Relaxed structures from a DFT study of Mn at the coincidence interface of Cu(111) with O-terminated α-quartz SiO2(0001)

They can include metastable forms and reference structures, such as a clean host or a free molecule. Learned potentials proposed many of the starting structures, and made any amorphous part.

A periodic cell (Cu86MnO36Si15, net moment 4.5 μB), relaxed in r2SCAN with the first 21 atoms held:
138
Lattice="7.585 4.3792 0 -7.585 4.3792 0 0.9284 1.6236 25.1475" pbc="T T T"
Si -5.202 5.273 21.644
Si -0.145 5.273 21.644
Si 4.911 5.273 21.644
O -0.626 3.957 22.442
O 4.431 3.957 22.442
O 1.903 8.336 22.442
O -5.014 6.44 22.781
O 0.042 6.44 22.781
O 5.099 6.44 22.781
Cu -2.304 3.803 23.806
Cu 2.752 3.803 23.806
Cu 0.224 8.182 23.806
Cu 0.218 3.717 24.172
Cu -6.228 5.935 24.248
Cu -3.625 5.899 24.156
Cu -1.172 5.935 24.248
Cu 1.432 5.899 24.156
Cu 3.885 5.936 24.248
Cu 6.489 5.899 24.156
Cu -2.31 8.096 24.172
Cu 2.747 8.097 24.172
Cu -2.049 1.403 1.007
Cu 0.508 1.421 1.019
Cu -3.32 3.564 0.987
Cu 1.736 3.564 0.987
Cu -4.578 5.782 1.006
Cu -2.019 5.801 1.019
Cu 0.48 5.782 1.006
Cu 3.036 5.8 1.02
Cu -0.792 7.943 0.986
Cu -5.829 3.576 1.072
Cu -0.773 3.576 1.072
Cu 4.284 3.577 1.072
Cu -2.053 2.86 3.085
Cu 0.493 2.861 3.103
Cu 3.004 2.861 3.083
Cu -3.306 5.048 3.069
Cu 1.75 5.047 3.071
Cu 6.807 5.047 3.07
Cu -5.834 5.054 3.085
Cu -0.777 5.055 3.084
Cu 4.28 5.055 3.085
Cu -2.035 7.241 3.103
Cu 0.475 7.24 3.083
Cu 3.023 7.24 3.104
Cu -0.786 2.129 5.14
Cu -2.047 4.323 5.14
Cu 3.008 4.324 5.139
Cu -3.313 6.512 5.14
Cu 1.742 6.512 5.139
Cu 0.482 8.703 5.142
Cu 1.752 2.133 5.157
Cu -4.569 4.327 5.151
Cu 0.484 4.326 5.153
Cu 5.542 4.327 5.153
Cu -0.777 6.513 5.158
Cu 4.28 6.512 5.161
Cu 0.481 1.405 7.195
Cu -3.305 3.598 7.229
Cu -0.789 3.588 7.194
Cu 1.749 3.599 7.225
Cu 4.265 3.598 7.193
Cu -4.571 5.788 7.232
Cu -2.051 5.781 7.191
Cu 0.483 5.786 7.23
Cu 3.003 5.785 7.194
Cu 5.54 5.787 7.237
Cu -0.776 7.98 7.225
Cu 1.747 7.976 7.194
Cu 0.462 2.86 9.24
Cu -5.869 5.044 9.248
Cu -0.816 5.036 9.237
Cu 4.239 5.043 9.25
Cu -2.072 7.241 9.218
Cu 2.993 7.237 9.242
Cu -2.032 2.874 9.324
Cu 3.024 2.878 9.312
Cu -3.295 5.072 9.312
Cu 1.757 5.071 9.312
Cu 6.818 5.077 9.308
Cu 0.503 7.257 9.299
Cu 1.717 2.098 11.208
Cu -4.627 4.335 11.204
Cu 0.42 4.34 11.207
Cu 5.5 4.322 11.206
Cu -0.817 6.482 11.181
Cu 4.248 6.467 11.22
Cu -2.092 4.303 11.446
Cu 2.974 4.302 11.434
Cu -3.325 6.52 11.439
Cu 1.718 6.517 11.439
Cu 0.44 8.686 11.431
Cu -0.803 2.138 11.459
Cu 1.081 3.245 13.283
Cu 3.521 7.596 13.291
O 2.657 4.134 13.449
Mn -1.38 7.541 13.407
O -0.486 2.347 13.519
O -2.491 4.102 13.473
O -3.043 6.657 13.524
O 1.971 6.656 13.488
O 0.176 8.577 13.495
Si -2.706 5.368 14.436
Si 2.388 5.399 14.412
Si 7.481 5.47 14.449
O -1.272 5.814 15.129
O 3.737 5.794 15.23
O 1.212 1.449 15.321
O 6.239 5 15.404
O 1.225 5.031 15.485
O -3.819 5.066 15.562
Si -0.164 5.331 16.238
Si -5.216 5.322 16.333
Si 4.886 5.305 16.254
O 4.443 3.917 16.945
O -0.665 3.963 16.918
O 1.928 8.297 16.981
O 0.009 6.515 17.313
O 5.123 6.47 17.335
O -5.022 6.48 17.428
Si -1.56 3.226 18.053
Si 3.517 3.226 18.085
Si 0.952 7.597 18.067
O -2.521 4.326 18.733
O 2.569 4.349 18.739
O 0.006 8.726 18.718
O -0.588 2.518 19.125
O -3.103 6.892 19.158
O 1.874 6.865 19.162
Si 7.45 5.514 19.84
Si -2.659 5.498 19.851
Si 2.389 5.502 19.866
O -1.221 5.745 20.529
O -6.289 5.752 20.537
O 3.819 5.772 20.551
O -3.772 5.033 20.914
O 1.289 5.011 20.931
O 6.334 5.045 20.899

A periodic cell (Cu86MnO36Si15, net moment 4.2 μB), relaxed in r2SCAN with the first 21 atoms held:
138
Lattice="7.585 4.3792 0 -7.585 4.3792 0 0.9284 1.6236 25.1475" pbc="T T T"
Si -5.202 5.273 21.644
Si -0.145 5.273 21.644
Si 4.911 5.273 21.644
O -0.626 3.957 22.442
O 4.431 3.957 22.442
O 1.903 8.336 22.442
O -5.014 6.44 22.781
O 0.042 6.44 22.781
O 5.099 6.44 22.781
Cu -2.304 3.803 23.806
Cu 2.752 3.803 23.806
Cu 0.224 8.182 23.806
Cu 0.218 3.717 24.172
Cu -6.228 5.935 24.248
Cu -3.625 5.899 24.156
Cu -1.172 5.935 24.248
Cu 1.432 5.899 24.156
Cu 3.885 5.936 24.248
Cu 6.489 5.899 24.156
Cu -2.31 8.096 24.172
Cu 2.747 8.097 24.172
Cu -2.049 1.405 1.008
Cu 0.507 1.423 1.02
Cu -3.322 3.567 0.988
Cu 1.736 3.564 0.987
Cu -4.577 5.785 1.008
Cu -2.02 5.802 1.021
Cu 0.479 5.785 1.008
Cu 3.037 5.803 1.021
Cu -0.791 7.946 0.988
Cu -5.829 3.577 1.073
Cu -0.773 3.579 1.074
Cu 4.284 3.579 1.074
Cu -2.056 2.867 3.084
Cu 0.493 2.865 3.106
Cu 3.004 2.865 3.087
Cu 1.75 5.048 3.07
Cu -5.833 5.059 3.083
Cu -3.306 5.052 3.074
Cu -0.776 5.059 3.089
Cu 4.28 5.059 3.089
Cu 6.806 5.053 3.073
Cu -2.031 7.247 3.103
Cu 0.476 7.243 3.087
Cu 3.022 7.245 3.106
Cu -0.794 2.143 5.136
Cu -2.05 4.332 5.149
Cu 3.01 4.327 5.149
Cu -3.306 6.523 5.138
Cu 1.742 6.508 5.136
Cu 0.481 8.71 5.14
Cu 1.751 2.139 5.159
Cu -4.573 4.334 5.153
Cu 0.484 4.329 5.16
Cu 5.543 4.335 5.16
Cu -0.775 6.52 5.166
Cu 4.276 6.521 5.166
Cu 0.462 1.421 7.185
Cu -3.314 3.612 7.24
Cu -0.794 3.605 7.207
Cu 1.751 3.597 7.239
Cu 4.274 3.606 7.208
Cu -4.557 5.804 7.219
Cu -2.045 5.795 7.206
Cu 0.484 5.786 7.238
Cu 3.005 5.784 7.205
Cu 5.532 5.8 7.238
Cu -0.771 7.99 7.238
Cu 1.741 7.964 7.186
Cu -2.034 2.888 9.33
Cu 0.451 2.887 9.261
Cu 3.034 2.901 9.338
Mn -5.869 5.051 9.276
Cu -3.279 5.082 9.335
Cu -0.812 5.052 9.268
Cu 1.759 5.077 9.325
Cu 4.242 5.054 9.268
Cu 6.784 5.086 9.323
Cu -2.065 7.249 9.253
Cu 0.484 7.235 9.327
Cu 3.001 7.23 9.261
Cu 5.489 4.343 11.233
Cu 0.438 4.355 11.236
Cu -0.813 6.491 11.236
Cu 4.258 6.489 11.238
Cu 1.726 2.129 11.273
Cu -4.599 4.345 11.273
Cu 2.977 4.329 11.448
Cu -0.791 2.147 11.46
Cu -2.068 4.316 11.45
Cu -3.328 6.532 11.468
Cu 1.732 6.54 11.459
Cu 0.445 8.695 11.463
Cu 1.03 3.251 13.339
Cu -1.487 7.617 13.322
Cu 3.61 7.603 13.34
O 2.603 4.147 13.438
O -2.423 4.153 13.444
O -0.512 2.299 13.495
O -3.044 6.69 13.498
O 2.04 6.693 13.49
O 0.083 8.514 13.454
Si -2.659 5.418 14.421
Si 2.398 5.416 14.417
Si 7.454 5.409 14.424
O 1.246 1.4 15.206
O -1.289 5.791 15.215
O 3.775 5.771 15.205
O -3.819 5.045 15.491
O 1.234 5.062 15.488
O 6.299 5.054 15.504
Si -5.207 5.318 16.268
Si -0.154 5.325 16.271
Si 4.906 5.32 16.273
O -0.604 3.938 16.958
O 4.456 3.938 16.968
O 1.924 8.316 16.962
O -5.019 6.5 17.344
O 5.085 6.506 17.347
O 0.034 6.5 17.354
Si -1.556 3.228 18.061
Si 3.5 3.226 18.065
Si 0.974 7.606 18.066
O -2.506 4.346 18.728
O 2.546 4.342 18.729
O 0.021 8.722 18.731
O -0.615 2.504 19.151
O -3.146 6.884 19.159
O 1.916 6.885 19.156
Si -2.665 5.504 19.853
Si 2.391 5.504 19.851
Si 7.448 5.505 19.852
O -6.289 5.759 20.544
O -1.233 5.759 20.545
O 3.824 5.756 20.543
O -3.771 5.025 20.92
O 1.285 5.027 20.92
O 6.342 5.029 20.92

A periodic cell (Cu86MnO36Si15, net moment 4.6 μB), relaxed in r2SCAN with the first 21 atoms held:
138
Lattice="7.585 4.3792 0 -7.585 4.3792 0 0.9284 1.6236 25.1475" pbc="T T T"
Si -5.202 5.273 21.644
Si -0.145 5.273 21.644
Si 4.911 5.273 21.644
O -0.626 3.957 22.442
O 4.431 3.957 22.442
O 1.903 8.336 22.442
O -5.014 6.44 22.781
O 0.042 6.44 22.781
O 5.099 6.44 22.781
Cu -2.304 3.803 23.806
Cu 2.752 3.803 23.806
Cu 0.224 8.182 23.806
Cu 0.218 3.717 24.172
Cu -6.228 5.935 24.248
Cu -3.625 5.899 24.156
Cu -1.172 5.935 24.248
Cu 1.432 5.899 24.156
Cu 3.885 5.936 24.248
Cu 6.489 5.899 24.156
Cu -2.31 8.096 24.172
Cu 2.747 8.097 24.172
Cu -2.045 1.401 1.006
Cu 0.512 1.42 1.018
Cu -3.317 3.561 0.987
Cu 1.739 3.563 0.987
Cu -4.573 5.781 1.006
Cu -2.017 5.799 1.019
Cu 0.484 5.781 1.006
Cu 3.041 5.799 1.019
Cu -0.789 7.941 0.986
Cu -5.826 3.575 1.071
Cu -0.769 3.575 1.071
Cu 4.287 3.574 1.071
Cu -2.045 2.857 3.083
Cu 0.501 2.858 3.102
Cu 3.01 2.857 3.083
Cu -3.3 5.044 3.069
Cu 1.758 5.045 3.069
Cu 6.814 5.044 3.07
Cu -5.826 5.052 3.083
Cu -0.769 5.053 3.083
Cu 4.288 5.051 3.083
Cu -2.027 7.238 3.102
Cu 0.482 7.237 3.083
Cu 3.029 7.237 3.102
Cu -0.774 2.125 5.141
Cu -2.036 4.319 5.138
Cu 0.495 4.322 5.148
Cu 3.021 4.318 5.137
Cu -3.302 6.506 5.136
Cu 1.753 6.507 5.139
Cu 0.492 8.698 5.141
Cu 1.761 2.127 5.157
Cu -4.562 4.321 5.152
Cu 5.554 4.323 5.153
Cu -0.766 6.509 5.158
Cu 4.291 6.507 5.154
Cu 0.492 1.394 7.199
Cu -3.292 3.593 7.22
Cu -0.773 3.586 7.192
Cu 1.765 3.59 7.218
Cu 4.285 3.589 7.192
Cu -4.555 5.782 7.226
Cu -2.033 5.778 7.19
Cu 0.498 5.777 7.228
Cu 3.02 5.776 7.188
Cu 5.553 5.782 7.232
Cu -0.761 7.973 7.229
Cu 1.754 7.966 7.198
Cu 0.48 2.847 9.232
Cu -5.847 5.035 9.248
Cu -0.797 5.028 9.245
Cu 4.253 5.038 9.246
Cu -2.045 7.233 9.234
Cu 3.007 7.23 9.23
Cu -2.02 2.872 9.312
Cu 3.05 2.87 9.305
Cu -3.271 5.069 9.299
Cu 1.776 5.052 9.299
Cu 6.831 5.064 9.319
Cu 0.511 7.241 9.318
Cu 1.746 2.104 11.203
Cu -4.578 4.324 11.196
Cu 0.444 4.32 11.202
Cu 5.483 4.32 11.206
Cu -0.813 6.447 11.213
Cu 4.264 6.465 11.211
Cu -0.799 2.143 11.435
Cu -2.072 4.294 11.446
Cu 2.986 4.287 11.437
Cu -3.316 6.507 11.442
Cu 1.761 6.471 11.412
Mn 0.468 8.655 11.619
Cu 1.065 3.217 13.294
Cu -1.489 7.606 13.327
Cu 3.592 7.604 13.295
O 2.619 4.147 13.436
O -0.498 2.289 13.479
O -2.429 4.136 13.451
O -3.053 6.675 13.474
O 2.022 6.686 13.454
O 0.087 8.515 13.552
Si -2.684 5.41 14.412
Si 2.371 5.419 14.401
Si 7.43 5.448 14.478
O -1.333 5.801 15.23
O 3.72 5.796 15.228
O 1.203 1.442 15.277
O 1.188 5.061 15.449
O -3.863 5.049 15.465
O 6.245 5.095 15.512
Si -5.222 5.318 16.29
Si -0.182 5.321 16.262
Si 4.854 5.342 16.289
O -0.626 3.929 16.945
O 4.429 3.946 16.968
O 1.914 8.303 16.96
O -5.005 6.475 17.384
O 0.028 6.487 17.352
O 5.043 6.518 17.37
Si -1.57 3.231 18.065
Si 3.499 3.226 18.082
Si 0.964 7.596 18.067
O 2.535 4.337 18.738
O -2.505 4.361 18.73
O 0.015 8.716 18.729
O -0.621 2.499 19.142
O -3.131 6.904 19.173
O 1.907 6.879 19.158
Si 7.446 5.503 19.848
Si -2.662 5.516 19.858
Si 2.389 5.503 19.857
O -6.29 5.756 20.541
O -1.227 5.763 20.544
O 3.824 5.757 20.541
O -3.77 5.031 20.92
O 1.288 5.025 20.928
O 6.341 5.03 20.919

A periodic cell (Cu86MnO36Si15, net moment 4.5 μB), relaxed in r2SCAN with the first 21 atoms held:
138
Lattice="7.585 4.3792 0 -7.585 4.3792 0 0.9284 1.6236 25.1475" pbc="T T T"
Si -5.202 5.273 21.644
Si -0.145 5.273 21.644
Si 4.911 5.273 21.644
O -0.626 3.957 22.442
O 4.431 3.957 22.442
O 1.903 8.336 22.442
O -5.014 6.44 22.781
O 0.042 6.44 22.781
O 5.099 6.44 22.781
Cu -2.304 3.803 23.806
Cu 2.752 3.803 23.806
Cu 0.224 8.182 23.806
Cu 0.218 3.717 24.172
Cu -6.228 5.935 24.248
Cu -3.625 5.899 24.156
Cu -1.172 5.935 24.248
Cu 1.432 5.899 24.156
Cu 3.885 5.936 24.248
Cu 6.489 5.899 24.156
Cu -2.31 8.096 24.172
Cu 2.747 8.097 24.172
Cu -2.057 1.41 1.005
Cu 0.501 1.427 1.02
Cu -3.327 3.57 0.988
Cu 1.73 3.57 0.988
Cu -4.584 5.789 1.006
Cu -2.027 5.806 1.02
Cu 0.472 5.79 1.005
Cu 3.029 5.805 1.021
Cu -0.798 7.95 0.988
Cu -5.835 3.582 1.073
Cu -0.779 3.582 1.072
Cu 4.277 3.582 1.073
Cu -2.066 2.872 3.084
Cu 0.48 2.874 3.106
Cu 2.99 2.872 3.084
Cu -5.847 5.068 3.084
Cu -3.32 5.059 3.07
Cu -0.789 5.066 3.084
Cu 1.735 5.059 3.071
Cu 4.267 5.066 3.085
Cu 6.793 5.06 3.07
Cu -2.047 7.253 3.104
Cu 0.462 7.253 3.085
Cu 3.009 7.252 3.104
Cu -0.806 2.15 5.142
Cu -4.594 4.345 5.149
Cu -2.066 4.34 5.142
Cu 2.989 4.341 5.14
Cu -3.334 6.528 5.138
Cu 1.722 6.529 5.139
Cu 0.46 8.723 5.142
Cu 1.73 2.151 5.162
Cu 0.464 4.344 5.158
Cu 5.522 4.345 5.154
Cu -0.796 6.529 5.157
Cu 4.26 6.529 5.158
Cu 0.448 1.43 7.201
Cu -3.337 3.624 7.218
Cu -0.814 3.616 7.202
Cu 1.727 3.623 7.229
Cu 4.244 3.616 7.194
Cu -4.602 5.812 7.231
Cu -2.076 5.804 7.193
Cu 0.458 5.809 7.237
Cu 2.979 5.807 7.192
Cu 5.516 5.81 7.234
Cu -0.803 7.997 7.224
Cu 1.711 7.998 7.194
Cu 0.429 2.892 9.247
Cu -5.91 5.074 9.246
Cu 4.212 5.071 9.239
Cu -2.096 7.259 9.234
Cu 2.95 7.274 9.228
Cu -2.074 2.903 9.312
Cu 2.999 2.907 9.317
Cu -3.341 5.105 9.304
Cu -0.847 5.067 9.252
Cu 1.734 5.104 9.318
Cu 6.779 5.097 9.315
Cu 0.466 7.275 9.319
Cu 1.691 2.127 11.209
Cu 5.425 4.342 11.203
Cu -4.67 4.361 11.207
Cu 0.403 4.381 11.22
Cu -0.852 6.511 11.214
Cu 4.166 6.499 11.195
Cu 2.924 4.33 11.435
Cu -2.148 4.366 11.395
Cu 0.411 8.698 11.417
Cu -3.376 6.548 11.471
Cu 1.682 6.545 11.484
Mn -0.873 2.176 11.662
Cu 1.076 3.255 13.33
Cu -1.505 7.647 13.302
Cu 3.559 7.635 13.294
O -2.442 4.143 13.403
O 2.644 4.166 13.436
O 0.062 8.561 13.426
O -3.034 6.679 13.507
O 2.012 6.702 13.528
O -0.491 2.333 13.61
Si -2.623 5.399 14.407
Si 2.433 5.423 14.428
Si 7.492 5.395 14.478
O -6.271 5.737 15.2
O -1.221 5.744 15.156
O 3.833 5.773 15.183
O -3.748 5.031 15.519
O 1.3 5.046 15.528
O 6.354 5.038 15.568
Si -5.147 5.298 16.282
Si -0.115 5.318 16.26
Si 4.932 5.325 16.285
O -0.582 3.948 16.969
O 4.461 3.952 16.979
O 1.969 8.305 16.982
O -4.991 6.492 17.347
O 0.039 6.521 17.32
O 5.095 6.522 17.347
Si -1.545 3.241 18.065
Si 3.51 3.23 18.073
Si 0.981 7.607 18.062
O 2.541 4.335 18.735
O -2.5 4.357 18.727
O 0.031 8.73 18.72
O -0.611 2.509 19.155
O -3.135 6.896 19.168
O 1.898 6.871 19.163
Si 7.449 5.506 19.849
Si -2.662 5.511 19.856
Si 2.388 5.496 19.857
O -6.289 5.758 20.544
O -1.228 5.762 20.544
O 3.822 5.755 20.543
O -3.77 5.028 20.919
O 1.288 5.017 20.929
O 6.34 5.027 20.913

A periodic cell (Cu86MnO36Si15, net moment 4.3 μB), relaxed in r2SCAN with the first 21 atoms held:
138
Lattice="7.585 4.3792 0 -7.585 4.3792 0 0.9284 1.6236 25.1475" pbc="T T T"
Si -5.202 5.273 21.644
Si -0.145 5.273 21.644
Si 4.911 5.273 21.644
O -0.626 3.957 22.442
O 4.431 3.957 22.442
O 1.903 8.336 22.442
O -5.014 6.44 22.781
O 0.042 6.44 22.781
O 5.099 6.44 22.781
Cu -2.304 3.803 23.806
Cu 2.752 3.803 23.806
Cu 0.224 8.182 23.806
Cu 0.218 3.717 24.172
Cu -6.228 5.935 24.248
Cu -3.625 5.899 24.156
Cu -1.172 5.935 24.248
Cu 1.432 5.899 24.156
Cu 3.885 5.936 24.248
Cu 6.489 5.899 24.156
Cu -2.31 8.096 24.172
Cu 2.747 8.097 24.172
Cu -2.049 1.403 1.007
Cu 0.507 1.422 1.019
Cu -3.321 3.565 0.987
Cu 1.736 3.564 0.987
Cu -4.578 5.783 1.008
Cu -2.021 5.799 1.02
Cu 0.479 5.783 1.007
Cu 3.037 5.802 1.02
Cu -0.792 7.943 0.988
Cu -5.83 3.576 1.073
Cu -0.773 3.577 1.072
Cu 4.283 3.576 1.073
Cu -2.054 2.861 3.083
Cu 0.493 2.862 3.104
Cu 3.002 2.861 3.088
Cu -3.309 5.048 3.072
Cu 1.751 5.049 3.068
Cu 6.805 5.047 3.072
Cu -5.837 5.057 3.083
Cu -0.777 5.055 3.085
Cu 4.28 5.055 3.086
Cu -2.036 7.238 3.103
Cu 0.474 7.24 3.088
Cu 3.021 7.242 3.106
Cu -0.788 2.132 5.139
Cu -2.05 4.324 5.141
Cu 0.488 4.331 5.147
Cu 3.01 4.327 5.144
Cu 5.539 4.32 5.15
Cu -3.317 6.509 5.145
Cu 1.744 6.513 5.144
Cu 0.477 8.704 5.146
Cu 1.746 2.135 5.163
Cu -4.581 4.332 5.15
Cu -0.78 6.51 5.162
Cu 4.279 6.514 5.159
Cu 0.471 1.405 7.205
Cu -3.322 3.608 7.217
Cu -0.778 3.602 7.189
Cu 1.756 3.606 7.225
Cu 4.266 3.59 7.203
Cu -4.581 5.791 7.239
Cu -2.056 5.779 7.205
Cu 0.489 5.791 7.233
Cu 3.01 5.789 7.206
Cu 5.538 5.771 7.224
Cu -0.78 7.97 7.229
Cu 1.734 7.977 7.204
Cu 0.494 2.859 9.238
Cu -2.071 7.248 9.248
Mn -2.031 2.871 9.348
Cu 3.02 2.876 9.329
Cu -5.867 5.039 9.265
Cu 4.221 5.03 9.27
Cu 6.833 5.048 9.324
Cu -3.312 5.099 9.333
Cu -0.804 5.074 9.253
Cu 1.749 5.073 9.324
Cu 2.966 7.237 9.257
Cu 0.492 7.253 9.329
Cu 1.704 2.089 11.232
Cu -4.629 4.326 11.229
Cu 0.399 4.321 11.216
Cu 5.477 4.346 11.223
Cu -0.831 6.482 11.228
Cu 4.206 6.463 11.278
Cu 2.942 4.294 11.441
Cu 0.435 8.679 11.448
Cu -0.815 2.132 11.508
Cu -2.107 4.312 11.486
Cu -3.345 6.526 11.471
Cu 1.696 6.511 11.468
Cu 1.049 3.237 13.316
Cu -1.474 7.622 13.314
Cu 3.563 7.633 13.345
O 2.617 4.142 13.431
O 0.093 8.529 13.439
O -0.505 2.31 13.524
O -2.447 4.147 13.472
O -3.029 6.69 13.499
O 2.019 6.681 13.495
Si -2.649 5.426 14.436
Si 2.406 5.406 14.415
Si 7.465 5.408 14.432
O 1.259 1.386 15.212
O -1.263 5.791 15.204
O 3.788 5.768 15.194
O 1.254 5.044 15.497
O 6.309 5.037 15.506
O -3.797 5.078 15.524
Si -5.198 5.326 16.286
Si -0.137 5.322 16.27
Si 4.913 5.316 16.268
O -0.6 3.943 16.961
O 4.452 3.939 16.966
O 1.946 8.319 16.977
O 0.051 6.503 17.347
O 5.093 6.506 17.338
O -5.035 6.512 17.361
Si -1.555 3.23 18.06
Si 3.499 3.233 18.07
Si 0.98 7.61 18.07
O -2.509 4.345 18.727
O 2.55 4.353 18.733
O 0.021 8.727 18.726
O -0.617 2.506 19.153
O -3.144 6.886 19.158
O 1.91 6.892 19.171
Si -2.665 5.505 19.851
Si 2.391 5.509 19.858
Si 7.447 5.507 19.85
O -6.291 5.758 20.545
O -1.232 5.756 20.542
O 3.824 5.762 20.547
O -3.771 5.027 20.92
O 1.287 5.025 20.925
O 6.341 5.027 20.918

A periodic cell (Cu87MnO36Si15, net moment 4.9 μB), relaxed in r2SCAN with the first 21 atoms held:
139
Lattice="7.585 4.3792 0 -7.585 4.3792 0 0.9284 1.6236 25.1475" pbc="T T T"
Si -5.202 5.273 21.644
Si -0.145 5.273 21.644
Si 4.911 5.273 21.644
O -0.626 3.957 22.442
O 4.431 3.957 22.442
O 1.903 8.336 22.442
O -5.014 6.44 22.781
O 0.042 6.44 22.781
O 5.099 6.44 22.781
Cu -2.304 3.803 23.806
Cu 2.752 3.803 23.806
Cu 0.224 8.182 23.806
Cu 0.218 3.717 24.172
Cu -6.228 5.935 24.248
Cu -3.625 5.899 24.156
Cu -1.172 5.935 24.248
Cu 1.432 5.899 24.156
Cu 3.885 5.936 24.248
Cu 6.489 5.899 24.156
Cu -2.31 8.096 24.172
Cu 2.747 8.097 24.172
Cu -2.062 1.428 0.997
Cu 0.499 1.444 1.012
Cu -3.331 3.589 0.986
Cu 1.724 3.589 0.983
Cu -4.591 5.808 0.995
Cu -2.03 5.825 1.009
Cu 0.466 5.808 0.995
Cu 3.027 5.824 1.012
Cu -0.803 7.969 0.987
Cu -5.838 3.598 1.068
Cu -0.783 3.599 1.067
Cu 4.275 3.599 1.064
Cu -2.076 2.905 3.073
Cu 0.47 2.906 3.092
Cu 2.978 2.908 3.066
Cu -5.854 5.099 3.07
Cu -3.331 5.093 3.054
Cu -0.803 5.102 3.065
Cu 1.726 5.094 3.055
Cu 4.259 5.097 3.069
Cu 6.786 5.094 3.06
Cu -2.056 7.286 3.092
Cu 0.454 7.285 3.073
Cu 3.001 7.283 3.098
Cu -0.82 2.196 5.126
Cu 1.715 2.199 5.134
Cu -4.605 4.389 5.136
Cu -2.087 4.389 5.118
Cu 0.439 4.398 5.123
Cu 2.973 4.394 5.12
Cu 5.513 4.395 5.136
Cu -3.355 6.58 5.11
Cu -0.811 6.58 5.138
Cu 1.709 6.574 5.127
Cu 4.25 6.568 5.145
Cu 0.455 8.769 5.127
Cu -2.107 5.874 7.147
Cu 0.434 1.489 7.176
Cu -3.352 3.661 7.198
Cu -0.847 3.682 7.171
Cu 1.683 3.698 7.168
Cu 4.226 3.689 7.157
Cu -4.625 5.866 7.191
Cu 0.433 5.879 7.212
Cu 2.965 5.872 7.187
Cu 5.507 5.868 7.231
Cu 1.705 8.048 7.188
Cu -0.804 8.069 7.2
Cu 0.388 2.973 9.191
Cu 2.928 2.992 9.185
Cu -5.926 5.136 9.225
Cu -3.368 5.136 9.221
Cu -0.9 5.169 9.195
Cu 4.196 5.151 9.235
Cu -2.1 7.365 9.167
Cu -2.087 2.976 9.318
Cu 1.705 5.192 9.264
Cu 6.775 5.179 9.318
Cu 0.456 7.356 9.316
Cu 2.937 7.351 9.271
Cu 0.355 4.492 11.111
Cu 1.613 2.247 11.153
Cu 5.421 4.444 11.21
Cu -0.886 6.612 11.193
Cu 4.191 6.588 11.221
Cu -3.372 6.661 11.155
Cu -4.682 4.518 11.255
Cu 2.899 4.397 11.352
Cu -2.145 4.459 11.405
Cu 0.389 8.793 11.431
Cu -0.869 2.265 11.48
Cu 1.696 6.621 11.502
Cu 0.67 3.537 13.243
Mn -4.709 6.538 13.333
Cu -1.599 7.68 13.291
Cu 3.601 7.74 13.321
O -2.456 4.356 13.41
O 0.057 8.523 13.405
O 2.448 4.123 13.57
O 2.147 6.686 13.626
O -0.6 2.3 13.704
O -2.968 6.822 14.245
Si 7.579 5.377 14.441
Si 2.573 5.424 14.537
Si -2.448 5.348 14.678
O -5.999 5.643 14.975
O 4.1 5.604 15.071
O -0.943 5.487 15.215
O 6.634 4.998 15.713
O -3.566 4.829 15.758
O 1.595 5.165 15.811
Si -5.039 5.266 16.291
Si 5.14 5.299 16.285
Si 0.105 5.271 16.424
O 1.899 8.381 17.018
O 4.61 4.006 17.081
O -0.33 3.916 17.171
O -4.929 6.583 17.207
O 5.21 6.592 17.246
O 0.029 6.537 17.411
Si -1.48 3.25 18.104
Si 3.552 3.27 18.054
Si 0.969 7.64 18.119
O -2.471 4.377 18.695
O 2.553 4.355 18.709
O 0.003 8.734 18.783
O -3.185 6.872 19.177
O 1.942 6.908 19.173
O -0.696 2.489 19.278
Si 2.401 5.507 19.846
Si -2.667 5.5 19.854
Si 7.437 5.497 19.917
O 3.847 5.745 20.519
O -6.282 5.775 20.549
O -1.238 5.762 20.549
O -3.776 5 20.909
O 1.285 5.033 20.905
O 6.366 4.98 20.993
